Relaxed structures: Zn0.625Cd0.375Se/MgS0.9375Te0.0625 on Zn0.625Cd0.375Se(001)

Each layer is strained to the substrate's lattice, and an alloy is one quasirandom cell.

Bulk MgS0.9375Te0.0625, strained in its (001) plane (MgS0.9375Te0.0625), relaxed in r2SCAN+rVV10:
{"group": "Pmm2", "cell": {"a": 8.235, "b": 8.235, "c": 11.029}, "sites": [["Mg", "2e", 0.2489, 0, 0.3177], ["Mg", "2e", 0.2492, 0, 0.8119], ["Mg", "2f", 0.2297, 0.5, 0.7979], ["Mg", "2f", 0.2503, 0.5, 0.3128], ["Mg", "2g", 0, 0.2488, 0.557], ["Mg", "2g", 0, 0.2492, 0.0628], ["Mg", "2h", 0.5, 0.2297, 0.0774], ["Mg", "2h", 0.5, 0.2503, 0.5624], ["S", "1a", 0, 0, 0.4374], ["S", "1a", 0, 0, 0.9374], ["S", "1b", 0, 0.5, 0.4363], ["S", "1b", 0, 0.5, 0.9382], ["S", "1c", 0.5, 0, 0.4387], ["S", "1c", 0.5, 0, 0.9369], ["S", "1d", 0.5, 0.5, 0.4376], ["S", "4i", 0.2456, 0.2465, 0.1929], ["S", "4i", 0.2464, 0.2458, 0.6821], ["Te", "1d", 0.5, 0.5, 0.9376]]}

A superlattice of the two layers (7 Cd, 24 Mg, 23 S, 24 Se, 1 Te and 17 Zn atoms), relaxed in r2SCAN:
96
Lattice="8.235 0 0 0 8.235 0 0 0 34.0251" pbc="T T T"
Cd 4.131 4.12 0.709
Zn 8.216 4.141 0.705
Zn 4.132 8.222 0.661
Zn 8.22 8.211 0.703
Se 2.065 8.226 2.051
Se 6.17 8.226 2.098
Se 1.941 4.125 2.178
Se 6.29 4.126 2.227
Zn 2.027 2.02 3.472
Zn 6.212 2.02 3.532
Zn 2.03 6.216 3.49
Zn 6.209 6.216 3.552
Se 4.093 2.057 4.816
Se 4.093 6.178 4.833
Se 0.033 1.947 4.935
Se 0.033 6.292 4.946
Zn 0.048 0.006 6.458
Cd 4.037 0.005 6.485
Cd 0.063 4.117 6.462
Cd 4.039 4.112 6.479
Se 6.287 0.003 7.861
Se 6.174 4.118 8.004
Se 1.923 0.003 8.096
Se 2.046 4.118 8.236
Zn 2.019 2.02 9.569
Cd 6.234 2.011 9.562
Zn 2.018 6.218 9.569
Cd 6.232 6.227 9.56
Se 4.019 1.93 10.995
Se 4.019 6.311 10.996
Se 0.111 2.057 11.143
Se 0.11 6.182 11.143
Zn 0.039 0.003 12.53
Zn 4.078 0.005 12.517
Zn 0.045 4.119 12.527
Cd 4.088 4.12 12.466
Se 6.175 0.003 13.87
Se 2.061 0.002 13.957
Se 1.972 4.116 14.038
Se 6.275 4.117 13.953
Zn 6.2 2.037 15.309
Zn 6.205 6.2 15.301
Zn 2.038 2.037 15.369
Zn 2.04 6.198 15.362
Se 8.22 2.037 16.745
Se 4.135 2.055 16.694
Se 4.137 6.181 16.679
Se 8.222 6.199 16.737
Mg 4.127 4.126 18.208
Mg 8.23 4.122 18.241
Mg 4.127 8.227 18.218
Mg 8.23 8.232 18.281
S 2.073 4.128 19.586
S 6.166 4.128 19.602
S 2.08 8.225 19.603
S 6.159 8.225 19.619
Mg 2.087 2.063 20.943
Mg 6.152 2.063 20.954
Mg 2.072 6.172 20.979
Mg 6.167 6.172 20.989
S 0.005 2.059 22.251
S 4.116 2.06 22.341
S 0.005 6.175 22.335
S 4.116 6.174 22.365
Mg 0.003 0.042 23.646
Mg 0.003 4.074 23.645
Mg 4.118 0.006 23.722
Mg 4.118 4.11 23.721
S 2.026 0.042 25.046
S 6.212 0.042 25.044
S 2.027 4.074 25.04
S 6.211 4.074 25.039
Mg 1.896 6.172 26.326
Mg 6.34 6.172 26.326
Mg 2.055 2.062 26.493
Mg 6.182 2.061 26.494
S 0.002 2.07 27.871
S 4.117 2.061 27.886
S 0.001 6.164 27.873
Te 4.117 6.171 27.889
Mg 0.003 0.008 29.234
Mg 0.003 4.107 29.279
Mg 4.114 0.166 29.443
Mg 4.115 3.949 29.454
S 1.993 0.033 30.697
S 6.241 0.033 30.685
S 2.013 4.082 30.745
S 6.222 4.082 30.733
Mg 2.03 6.196 32.045
Mg 6.201 6.196 32.029
Mg 1.994 2.036 32.12
Mg 6.238 2.036 32.103
S 4.124 6.281 33.34
S 4.124 1.945 33.36
S 8.225 2.061 33.532
S 8.224 6.174 33.455
